Relaxed surfaces of TlIn4Al5F30 (P-1)

Miller indices refer to the conventional cell with roughly a = 5.0 Å, b = 5.3 Å, c = 18.4 Å, alpha = 92.4°, beta = 97.8°, gamma = 90.0°. A slab's termination, or an adsorbate's site, needn't be the most stable one. Unless it was free, the lattice is the bulk crystal's, which may come from another functional.

A (001) slab (5 Al, 30 F, 4 In and 1 Tl atoms), relaxed in r2SCAN+rVV10 with the first 22 atoms held:
40
Lattice="4.9519 0 0 0.0007 5.3511 0 0 0 32.1676" pbc="T T F"
F 1.639 1.229 12.008
F 1.008 4.106 11.979
In 4.922 2.373 12.47
Al 2.455 5.049 12.509
F 3.91 0.642 13.008
F 3.263 3.508 12.987
F 1.773 5.224 14.162
F 0.636 2.565 14.431
F 3.458 1.815 15.616
F 4.122 4.29 15.627
In 2.452 0.07 16.115
Al 4.927 2.745 16.099
F 0.778 1.203 16.582
F 1.441 3.673 16.596
F 4.262 2.926 17.768
F 3.121 0.256 18.067
F 0.992 4.859 19.239
F 1.653 1.978 19.253
Al 2.457 0.436 19.737
In 4.932 3.112 19.721
F 3.925 1.366 20.22
F 3.262 4.243 20.209
F 0.817 1.622 7.342
F 3.441 1.041 8.286
F 4.133 3.484 8.254
Al 0.003 1.92 8.8
Tl 2.437 4.656 8.893
F 1.448 2.875 9.438
F 0.667 0.342 9.5
F 4.253 2.195 10.477
F 3.203 4.881 10.891
F 1.743 0.616 21.361
F 0.636 3.298 21.715
F 3.547 2.462 22.848
F 4.164 5.057 22.826
In 2.482 0.782 23.261
Al 0.006 3.494 23.444
F 0.938 1.962 23.898
F 1.501 4.464 23.853
F 4.225 3.686 24.95

A (001) slab (5 Al, 30 F, 4 In and 1 Tl atoms), relaxed in r2SCAN+rVV10 with the first 22 atoms held:
40
Lattice="4.9519 0 0 0.0007 5.3511 0 0 0 32.2567" pbc="T T F"
F 3.436 1.124 11.96
F 4.253 3.527 11.972
Al 4.937 1.952 12.507
Tl 2.462 4.628 12.507
F 0.67 0.378 13.042
F 1.486 2.78 13.054
F 4.238 2.201 14.162
F 3.181 4.881 14.52
F 1.008 4.106 15.632
F 1.639 1.229 15.661
In 4.922 2.373 16.122
Al 2.455 5.049 16.161
F 3.263 3.508 16.639
F 3.91 0.642 16.66
F 1.773 5.224 17.814
F 0.636 2.565 18.083
F 3.458 1.815 19.268
F 4.122 4.29 19.279
In 2.452 0.07 19.767
Al 4.927 2.745 19.751
F 0.778 1.203 20.234
F 1.441 3.673 20.249
F 3.217 4.046 7.253
F 1.506 0.371 8.297
F 0.986 3.198 8.329
Al 2.458 4.203 8.744
In 4.947 1.557 8.99
F 3.271 2.658 9.381
F 3.838 5.251 9.396
F 1.761 4.379 10.451
F 0.738 1.704 10.897
F 4.215 2.926 21.381
F 3.115 0.257 21.752
F 1.683 2.012 22.858
F 1.072 4.771 22.874
In 0.001 3.092 23.281
Al 2.48 0.452 23.481
F 3.972 1.426 23.885
F 3.414 4.271 23.929
F 1.745 0.638 24.985

A (02-1) slab (20 Al, 120 F, 16 In and 4 Tl atoms), relaxed in r2SCAN+rVV10:
160
Lattice="4.9519 0 0 0.0292 36.4609 0 0 0 24.588" pbc="T T F"
F 4.167 18.435 6.69
F 1.45 22.449 6.733
F 1.424 14.98 6.881
F 4.086 26.123 6.936
F 1.33 0.088 6.951
F 1.4 7.604 6.993
F 4.054 11.304 7.027
F 3.991 4.027 7.147
F 1.538 29.888 7.208
F 4.087 33.934 7.672
Al 4.954 18.248 8.126
F 0.629 19.963 8.092
In 0.147 21.987 8.076
F 4.406 23.967 8.218
In 0.155 14.552 8.266
Al 4.916 25.699 8.303
F 4.344 31.384 8.266
F 4.327 1.866 8.417
In 0.11 7.212 8.372
F 4.36 9.187 8.387
Al 4.913 10.909 8.387
F 0.723 12.552 8.434
F 4.393 16.526 8.352
F 0.666 27.371 8.443
Tl 4.967 36.183 8.359
Al 4.853 3.576 8.493
In 0.166 29.39 8.473
F 0.673 5.219 8.568
F 1.593 17.731 8.719
Al 0.049 32.952 8.751
F 1.177 34.289 8.852
F 1.511 25.116 8.983
F 1.497 10.314 9.087
F 3.354 21.443 9.052
F 1.438 2.99 9.205
F 3.386 13.971 9.255
F 3.325 6.694 9.379
F 3.38 28.813 9.438
F 1.403 32.024 9.513
F 3.281 35.806 9.564
F 4.183 18.666 9.663
F 4.073 25.948 9.828
F 4.082 11.237 9.902
F 1.103 22.3 9.901
F 4.021 3.901 10.009
F 1.164 14.922 10.061
F 1.072 7.595 10.186
F 4.102 33.156 10.239
F 0.998 0.241 10.321
F 1.079 29.537 10.333
Tl 2.464 17.904 10.729
F 1.879 20.001 10.659
Al 2.58 21.656 10.682
F 3.212 23.351 10.759
F 1.904 12.62 10.936
Al 2.621 14.27 10.882
F 3.315 15.934 10.866
In 2.421 25.256 10.868
Al 2.551 6.994 10.997
F 3.184 8.684 10.982
In 2.412 10.604 10.952
F 1.927 27.267 10.995
F 3.118 1.396 11.094
In 2.342 3.313 11.066
F 1.855 5.331 11.061
Al 2.59 28.937 11.086
F 3.214 30.625 11.183
Al 2.497 36.184 11.162
In 2.408 32.535 11.287
F 1.818 34.503 11.369
F 4.054 21.048 11.504
F 4.095 13.687 11.728
F 4.03 6.424 11.841
F 0.717 17.259 11.782
F 0.708 24.686 11.864
F 4.064 28.322 11.899
F 0.711 10.047 11.97
F 3.991 35.572 11.98
F 0.645 2.759 12.096
F 1.803 21.931 12.303
F 0.717 31.901 12.285
F 1.846 14.612 12.492
F 1.781 7.323 12.618
F 3.482 18.26 12.608
F 3.413 10.947 12.747
F 3.409 25.51 12.689
F 1.813 29.146 12.725
F 1.775 0.111 12.806
F 3.349 3.683 12.86
F 3.419 32.784 13.084
F 0.703 19.328 13.219
In 0.113 21.296 13.301
Al 0.023 17.648 13.426
F 4.259 23.207 13.405
F 0.636 12.04 13.527
In 0.15 14.057 13.522
F 4.325 15.975 13.494
Al 4.883 24.895 13.502
In 0.079 6.767 13.636
F 4.259 8.687 13.606
Al 4.893 10.377 13.591
F 0.594 26.565 13.593
F 4.128 1.437 13.722
Al 4.823 3.101 13.706
F 0.588 4.75 13.652
In 0.1 28.576 13.72
F 4.261 30.481 13.829
Al 4.893 32.176 13.906
F 0.642 33.83 13.93
Tl 0.057 35.928 13.859
F 1.494 17.13 14.267
F 3.371 20.676 14.349
F 1.442 24.295 14.255
F 1.42 9.776 14.402
F 1.328 2.449 14.528
F 3.423 13.47 14.579
F 3.362 6.134 14.686
F 1.418 31.532 14.687
F 3.4 27.884 14.76
F 3.289 35.166 14.925
F 4.192 18.025 15.024
F 1.118 21.807 15.075
F 4.118 10.677 15.209
F 4.093 25.019 15.15
F 4.058 3.4 15.333
F 1.053 14.381 15.383
F 0.994 7.056 15.501
F 4.119 32.389 15.536
F 1.01 28.715 15.605
F 1.344 19.543 15.736
Al 2.472 20.88 15.837
F 0.928 36.101 15.869
F 1.818 12.152 16.02
Al 2.591 13.795 16.095
In 2.355 24.441 16.115
F 1.855 26.461 16.145
F 3.051 0.844 16.236
F 1.769 4.818 16.154
Al 2.53 6.462 16.202
F 3.084 8.183 16.201
In 2.381 10.159 16.216
F 3.117 15.505 16.171
Tl 2.506 17.649 16.229
In 2.337 2.818 16.322
F 3.128 22.448 16.322
Al 2.557 28.133 16.285
F 3.066 29.865 16.371
In 2.373 31.845 16.512
F 1.892 33.869 16.497
Al 2.519 35.584 16.462
F 3.386 19.898 16.916
F 3.452 13.344 17.441
F 0.983 23.944 17.38
F 3.39 6.067 17.561
F 1.092 9.767 17.595
F 1.162 17.282 17.637
F 1.068 2.391 17.707
F 3.387 27.709 17.652
F 1.07 31.383 17.855
F 3.306 35.397 17.898

A (001) slab (5 Al, 30 F, 4 In and 1 Tl atoms), relaxed in r2SCAN+rVV10:
40
Lattice="4.9519 0 0 0.0007 5.3511 0 0 0 32.2263" pbc="T T F"
F 0.697 0.955 7.241
F 3.985 2.671 8.312
F 3.427 0.16 8.355
Al 4.921 1.138 8.745
In 2.458 3.848 8.989
F 1.374 2.169 9.359
F 0.768 4.932 9.375
F 4.271 1.331 10.478
F 3.214 4.026 10.885
F 1.652 0.377 11.982
F 1.032 3.247 11.954
In 4.933 1.52 12.453
Al 2.466 4.199 12.509
F 3.287 2.668 12.995
F 3.897 5.162 13.036
F 1.709 4.364 14.115
F 0.649 1.699 14.434
F 3.424 1.132 15.593
F 4.252 3.529 15.59
Al 4.937 1.952 16.113
Tl 2.462 4.628 16.113
F 0.671 0.375 16.637
F 1.498 2.773 16.633
F 4.274 2.206 17.792
F 3.215 4.892 18.111
F 1.636 1.237 19.232
F 1.026 4.093 19.191
Al 2.458 5.057 19.717
In 4.941 2.384 19.774
F 3.271 3.528 20.244
F 3.891 0.658 20.272
F 1.709 5.23 21.341
F 0.652 2.573 21.748
F 3.549 1.736 22.867
F 4.155 4.324 22.851
In 2.465 0.056 23.237
Al 0.002 2.767 23.481
F 0.938 1.234 23.914
F 1.496 3.745 23.871
F 4.226 2.95 24.985

A (001) slab (10 Al, 60 F, 8 In and 2 Tl atoms), relaxed in r2SCAN+rVV10 with the first 46 atoms held:
80
Lattice="4.9519 0 0 0.0007 5.3511 0 0 0 50.2932" pbc="T T F"
F 3.458 1.815 15.616
F 4.122 4.29 15.627
In 2.452 0.07 16.115
Al 4.927 2.745 16.099
F 0.778 1.203 16.582
F 1.441 3.673 16.596
F 4.262 2.926 17.768
F 3.121 0.256 18.067
F 0.992 4.859 19.239
F 1.653 1.978 19.253
Al 2.457 0.436 19.737
In 4.932 3.112 19.721
F 3.925 1.366 20.22
F 3.262 4.243 20.209
F 1.796 0.616 21.405
F 0.659 3.308 21.674
F 3.474 2.54 22.827
F 4.121 5.025 22.848
Al 4.93 3.484 23.326
In 2.462 0.808 23.366
F 0.793 1.952 23.827
F 1.424 4.426 23.856
F 4.204 3.651 24.968
F 3.146 0.98 25.326
F 0.945 0.401 26.433
F 1.762 2.804 26.445
Al 2.446 1.229 26.98
Tl 4.923 3.905 26.98
F 3.947 2.057 27.528
F 3.131 5.005 27.515
F 1.747 1.478 28.635
F 0.69 4.158 28.993
F 4.1 0.506 30.134
F 3.469 3.383 30.105
In 2.431 1.65 30.595
Al 4.916 4.326 30.635
F 0.772 2.784 31.113
F 1.42 5.27 31.134
F 4.234 4.501 32.287
F 3.097 1.842 32.556
F 0.967 1.092 33.741
F 1.631 3.566 33.752
Al 2.436 2.022 34.224
In 4.914 4.698 34.24
F 3.239 0.48 34.708
F 3.902 2.95 34.722
F 0.807 1.638 7.329
F 4.123 3.486 8.249
F 3.432 1.038 8.281
Al 4.946 1.923 8.787
Tl 2.44 4.655 8.917
F 1.434 2.876 9.44
F 0.662 0.345 9.487
F 4.237 2.193 10.464
F 3.215 4.881 10.912
F 1.642 1.226 12.013
F 1.018 4.102 11.986
In 4.915 2.37 12.447
Al 2.459 5.047 12.533
F 3.907 0.652 13.033
F 3.268 3.503 13.004
F 1.763 5.222 14.169
F 0.626 2.564 14.421
F 1.789 2.202 35.913
F 0.653 4.891 36.179
F 4.094 1.258 37.345
F 3.451 4.118 37.317
Al 4.903 5.066 37.812
In 2.441 2.393 37.892
F 0.76 3.534 38.332
F 1.396 0.653 38.354
F 4.171 5.242 39.448
F 3.104 2.576 39.865
F 1.05 1.734 40.975
F 1.651 4.321 40.963
In 4.914 0.056 41.348
Al 2.451 2.766 41.596
F 3.389 1.235 42.028
F 3.943 3.747 41.987
F 1.72 2.946 43.099
